Relaxed surfaces of Sn3Ge (P-4m2)

Miller indices refer to the conventional cell with roughly a = 4.6 Å, c = 6.4 Å. A slab's termination, or an adsorbate's site, needn't be the most stable one. Unless it was free, the lattice is the bulk crystal's, which may come from another functional.

A (001) slab (4 Ge and 12 Sn atoms), relaxed in r2SCAN with the first 8 atoms held:
16
Lattice="4.486 0 0 0 8.972 0 0 0 25.3252" pbc="T T F"
Ge 2.243 2.243 10.325
Ge 2.243 6.729 10.325
Sn 0 2.243 11.815
Sn 0 6.729 11.815
Sn 0 0 13.51
Sn 0 4.486 13.51
Sn 2.243 0 15.204
Sn 2.243 4.486 15.204
Sn 0 8.64 6.935
Sn 0 5.89 7.804
Sn 2.243 4.459 8.743
Sn 2.243 8.945 8.768
Ge 2.243 2.277 16.83
Ge 2.243 6.759 16.762
Sn 0 1.008 17.589
Sn 0 7.117 18.349

A (101) slab (4 Ge and 12 Sn atoms), relaxed in r2SCAN with the first 8 atoms held:
16
Lattice="4.486 0 0 0 7.791 0 0 0 26.2588" pbc="T T F"
Sn 0 2.625 10.808
Ge 2.243 6.52 10.808
Sn 0 7.739 11.666
Sn 2.243 4.01 11.783
Sn 0 0.042 14.475
Ge 2.243 3.937 14.475
Sn 0 5.156 15.334
Sn 2.243 1.427 15.451
Ge 2.243 0.479 6.758
Sn 0 1.495 7.884
Sn 0 4.282 7.986
Sn 2.243 5.997 8.22
Ge 2.243 1.723 18.092
Sn 0 6.023 18.177
Sn 0 3.22 18.34
Sn 2.243 7.18 19.532

A (110) slab (10 Ge and 30 Sn atoms), relaxed in r2SCAN:
40
Lattice="6.3441 0 0 0 12.7397 0 0 0 30.1404" pbc="T T F"
Ge 6.187 10.217 7.235
Sn 4.492 12.312 7.894
Sn 1.277 4.07 8.331
Sn 1.908 11.174 8.808
Sn 5.194 2.165 8.905
Sn 5.217 8.552 9.074
Sn 0.08 6.147 10.037
Ge 3.066 3.215 10.271
Ge 3.136 9.462 10.446
Sn 0.1 12.679 10.397
Sn 4.687 4.736 11.817
Sn 1.5 7.882 11.86
Sn 1.613 1.739 11.965
Sn 4.806 10.964 11.957
Ge 6.284 3.228 13.429
Sn 3.137 6.323 13.543
Ge 0.026 9.445 13.495
Sn 3.185 12.708 13.487
Sn 4.787 1.682 15.042
Sn 1.629 10.96 15.049
Sn 1.543 4.59 15.092
Sn 4.729 8.052 15.098
Ge 3.146 3.075 16.645
Sn 0.035 12.693 16.597
Sn 6.331 6.338 16.653
Ge 3.232 9.598 16.711
Sn 4.71 4.594 18.183
Sn 1.559 8.109 18.176
Sn 1.672 1.512 18.28
Sn 4.83 11.106 18.324
Ge 0.036 3.092 19.695
Sn 3.072 6.309 19.743
Ge 0.106 9.585 19.869
Sn 3.092 12.516 20.104
Sn 4.299 2.182 21.067
Sn 4.323 8.535 21.235
Sn 1.264 4.804 21.333
Sn 1.895 10.44 21.809
Sn 5.024 5.942 22.246
Ge 3.329 3.847 22.906

A (210) slab (14 Ge and 42 Sn atoms), relaxed in r2SCAN:
56
Lattice="10.031 0 0 0 12.7397 0 0 0 28.3234" pbc="T T F"
Sn 9.329 2.336 7.919
Sn 5.996 5.678 7.861
Sn 4.716 11.847 7.924
Ge 0.781 8.619 8.118
Sn 8.133 7.926 8.195
Sn 2.705 6.617 8.35
Ge 6.997 3.402 9.075
Ge 6.465 9.889 9.185
Sn 2.089 10.926 9.163
Sn 1.378 4.188 9.274
Sn 9.934 0.07 9.806
Sn 5.014 1.52 9.846
Sn 4.743 7.962 10.111
Sn 10.027 6.691 10.186
Ge 3.017 2.987 11.073
Sn 7.994 11.091 11.099
Sn 8.011 4.705 11.184
Ge 2.907 9.577 11.331
Sn 6.047 0.128 12.125
Sn 0.96 1.511 12.053
Sn 5.98 6.426 12.159
Sn 0.966 8.121 12.396
Sn 4.024 4.583 13.033
Ge 9.129 3.199 13.099
Ge 8.957 9.649 13.193
Sn 4.094 11.074 13.176
Sn 7.092 1.793 14.142
Sn 1.961 12.632 14.13
Sn 2.051 6.262 14.193
Sn 6.951 8.163 14.182
Ge 5.086 3.279 15.13
Sn 9.95 4.704 15.148
Ge 4.914 9.569 15.225
Sn 10.02 10.953 15.291
Sn 3.047 1.751 15.928
Sn 8.063 0.056 16.165
Sn 7.996 6.498 16.199
Sn 3.053 7.881 16.27
Ge 1.105 3.207 16.992
Sn 6.033 11.075 17.139
Sn 6.049 4.721 17.225
Ge 0.995 9.357 17.25
Sn 4.016 0.321 18.138
Sn 9.301 1.592 18.212
Sn 4.109 6.44 18.517
Sn 9.03 7.89 18.478
Sn 2.635 10.558 19.05
Ge 7.579 3.519 19.138
Sn 1.923 4.557 19.161
Ge 7.047 9.771 19.248
Sn 1.308 0.248 19.973
Sn 5.91 1.556 20.129
Ge 3.232 2.249 20.206
Sn 9.327 5.477 20.399
Sn 4.714 8.706 20.405
Sn 8.048 12.048 20.463

A (102) slab (6 Ge and 18 Sn atoms), relaxed in r2SCAN with the first 10 atoms held:
24
Lattice="4.486 0 0 0 11.0032 0 0 0 29.7786" pbc="T T F"
Sn 0 0.878 12.251
Sn 0 3.688 12.334
Ge 2.243 7.36 13.632
Sn 2.243 4.668 13.716
Sn 0 8.223 14.848
Sn 0 0.03 14.931
Ge 2.243 3.702 16.229
Sn 2.243 1.011 16.313
Sn 0 4.565 17.445
Sn 0 7.375 17.528
Ge 2.243 3.511 8.01
Sn 0 10.001 8.384
Sn 2.243 0.784 8.541
Sn 0 4.225 9.465
Sn 0 7.273 9.641
Sn 2.243 8.203 11.131
Ge 2.243 10.897 11.123
Ge 2.243 0.176 18.832
Sn 2.243 8.477 18.802
Sn 0 0.612 20.296
Sn 0 3.675 20.257
Sn 2.243 5.34 20.923
Ge 2.243 7.954 21.44
Sn 0 9.276 22.411

A (111) slab (12 Ge and 36 Sn atoms), relaxed in r2SCAN:
48
Lattice="6.3441 0 0 0 14.2319 0 0 0 31.3169" pbc="T T F"
Ge 5.75 1.927 7.346
Sn 6.291 11.316 7.996
Sn 3.735 3.699 8.355
Sn 4.951 13.863 8.473
Sn 2.782 6.466 8.625
Sn 4.816 8.86 9.102
Sn 1.432 2.131 9.19
Ge 0.293 7.002 10.002
Ge 2.82 14.184 10.022
Sn 1.314 12.005 10.529
Sn 4.713 5.209 10.755
Sn 3.198 9.923 11.249
Sn 6.228 2.881 11.433
Sn 4.629 0.587 12.012
Sn 1.602 7.794 12.175
Ge 6.279 12.786 12.732
Ge 3.138 5.737 12.913
Sn 4.649 10.817 13.49
Sn 1.501 3.694 13.612
Sn 6.223 8.597 14.237
Sn 3.109 1.46 14.254
Sn 1.498 13.454 14.845
Sn 4.716 6.33 14.969
Ge 3.118 11.433 15.591
Ge 6.29 4.304 15.726
Sn 1.544 9.408 16.348
Sn 4.67 2.284 16.471
Sn 6.281 0.046 17.063
Sn 3.051 7.141 17.08
Sn 4.673 12.044 17.705
Sn 1.477 4.921 17.827
Ge 6.31 10.001 18.404
Ge 3.107 2.952 18.585
Sn 4.774 7.944 19.142
Sn 1.457 0.918 19.305
Sn 3.056 12.857 19.884
Sn 0.026 5.814 20.068
Sn 1.541 10.529 20.562
Sn 4.486 3.733 20.788
Ge 5.992 1.553 21.295
Ge 3.465 8.736 21.315
Sn 4.604 13.607 22.127
Sn 1.644 6.877 22.215
Sn 5.954 9.272 22.692
Sn 1.779 1.874 22.844
Sn 0.563 12.039 22.961
Sn 3.119 4.422 23.321
Ge 2.578 13.811 23.971

A (211) slab (14 Ge and 42 Sn atoms), relaxed in r2SCAN with the first 20 atoms held:
56
Lattice="8.9902 0 0 4.5496 14.9029 0 0 0 27.6747" pbc="T T F"
Sn 4.432 6.695 12.433
Sn 9.072 6.825 12.372
Sn 6.707 14.146 12.433
Sn 11.346 14.276 12.372
Sn 2.238 2.017 12.881
Ge 6.734 2.017 12.881
Sn 4.513 9.469 12.881
Ge 9.008 9.469 12.881
Sn 8.909 2.627 14.346
Sn 4.558 2.758 14.285
Sn 11.184 10.079 14.346
Sn 6.833 10.209 14.285
Ge 4.495 5.401 14.794
Sn 8.99 5.401 14.794
Ge 6.77 12.853 14.794
Sn 11.265 12.853 14.794
Sn 2.32 6.142 16.199
Sn 4.595 13.593 16.199
Sn 6.67 6.011 16.26
Sn 8.945 13.463 16.26
Sn 6.633 13.019 7.211
Sn 3.968 0.075 8.436
Ge 10.86 13.72 8.438
Sn 11.237 10.996 8.59
Ge 4.456 2.819 8.666
Sn 7.431 8.176 8.726
Sn 4.488 14.524 8.651
Sn 10.418 8.159 8.881
Ge 6.648 10.769 8.982
Sn 9.014 2.316 9.555
Sn 6.493 3.278 10.446
Sn 2.454 3.545 10.377
Sn 8.944 10.533 10.458
Sn 4.438 10.94 10.464
Sn 6.735 6.185 10.828
Ge 2.25 6.261 10.892
Sn 9.112 13.455 10.868
Ge 4.54 13.52 11.117
Ge 11.248 8.759 16.647
Ge 8.952 1.398 16.691
Sn 6.655 8.797 16.681
Sn 4.496 1.396 16.835
Sn 9.05 9.174 18.127
Sn 2.079 2.024 18.24
Sn 6.888 2.144 18.284
Sn 4.351 8.919 18.307
Sn 4.413 11.785 18.619
Ge 8.967 12.036 18.636
Ge 6.639 4.924 18.7
Sn 2.464 4.882 18.793
Sn 8.963 6.253 19.048
Sn 6.678 13.277 19.391
Sn 11.192 13.368 19.391
Sn 4.66 6.358 20.083
Ge 1.555 0.669 20.512
Sn 7.742 0.732 20.678

A (113) slab (7 Ge and 21 Sn atoms), relaxed in r2SCAN with the first 10 atoms held:
28
Lattice="6.3441 0 0 3.1721 11.4513 0 0 0 26.1055" pbc="T T F"
Sn 7.93 8.44 11.195
Ge 3.172 10.587 11.551
Sn 4.758 1.283 11.908
Sn 6.344 3.543 12.433
Sn 4.758 5.804 12.959
Ge 6.344 7.951 13.316
Sn 4.758 10.098 13.672
Sn 3.172 0.907 14.198
Sn 1.586 3.168 14.724
Ge 3.172 5.315 15.08
Sn 8.849 10.726 7.18
Ge 6.63 4.169 7.736
Sn 5.116 1.899 8.213
Sn 5.527 6.437 8.742
Sn 6.662 9.145 8.714
Sn 4.55 11.05 9.331
Ge 3.017 1.712 9.834
Sn 1.61 3.985 10.121
Sn 3.304 6.267 10.55
Sn 7.794 7.363 15.512
Sn 3.294 9.508 16.044
Sn 5.102 0.573 16.423
Ge 6.476 2.859 16.904
Sn 4.403 4.597 17.357
Sn 5.673 7.261 17.479
Ge 2.876 0.464 17.785
Sn 4.657 9.719 18.64
Sn 2.192 2.857 18.751

A (112) slab (7 Ge and 21 Sn atoms), relaxed in r2SCAN:
28
Lattice="6.3441 0 0 0 8.9902 0 0 0 27.9091" pbc="T T F"
Sn 0.239 4.59 6.7
Ge 0.111 8.899 7.041
Sn 5.291 2.224 7.695
Sn 5.046 6.748 7.802
Sn 3.069 2.32 9.408
Sn 1.353 4.596 9.412
Sn 1.517 8.938 9.353
Ge 3.027 6.718 9.505
Sn 4.681 6.701 11.643
Sn 6.276 0.051 11.694
Ge 6.234 4.508 11.678
Sn 4.632 2.352 11.777
Sn 1.472 4.465 13.853
Ge 3.052 2.293 13.955
Sn 3.07 6.788 13.955
Sn 1.472 0.12 14.056
Sn 4.632 2.234 16.132
Ge 6.234 0.078 16.231
Sn 6.276 4.535 16.215
Sn 4.681 6.875 16.266
Ge 3.027 6.858 18.404
Sn 3.069 2.266 18.501
Sn 1.353 8.98 18.497
Sn 1.517 4.638 18.556
Sn 5.046 6.828 20.107
Sn 5.291 2.362 20.214
Ge 0.111 4.677 20.868
Sn 0.239 8.987 21.209
